Relaxed crystal structures

KLiGe2 (I-42d), relaxed in r2SCAN:
{"group": "I-42d", "cell": {"a": 8.596, "c": 12.155}, "sites": [["Li", "8d", 0.003, 0.25, 0.125], ["K", "8d", 0.5002, 0.25, 0.125], ["Ge", "16e", 0.1514, 0.9986, 0.0757]]}

NaLiGe2 (I-42d), no spin, relaxed in r2SCAN:
{"group": "I-42d", "cell": {"a": 9.976, "c": 8.884}, "sites": [["Li", "8d", -0.0055, 0.25, 0.125], ["Na", "8d", 0.3208, 0.25, 0.125], ["Ge", "16e", 0.1228, 0.9986, 0.1144]]}

Rb3LiGe2Si2 (Pnma), relaxed in r2SCAN:
{"group": "Pnma", "cell": {"a": 7.916, "b": 9.938, "c": 12.908}, "sites": [["Li", "4a", 0, 0, 0], ["Rb", "4c", 0.6521, 0.25, 0.8992], ["Rb", "8d", 0.1543, 0.0555, 0.3052], ["Si", "4c", 0.0119, 0.25, 0.0789], ["Si", "4c", 0.1326, 0.25, 0.9054], ["Ge", "8d", 0.2811, 0.1241, 0.0471]]}
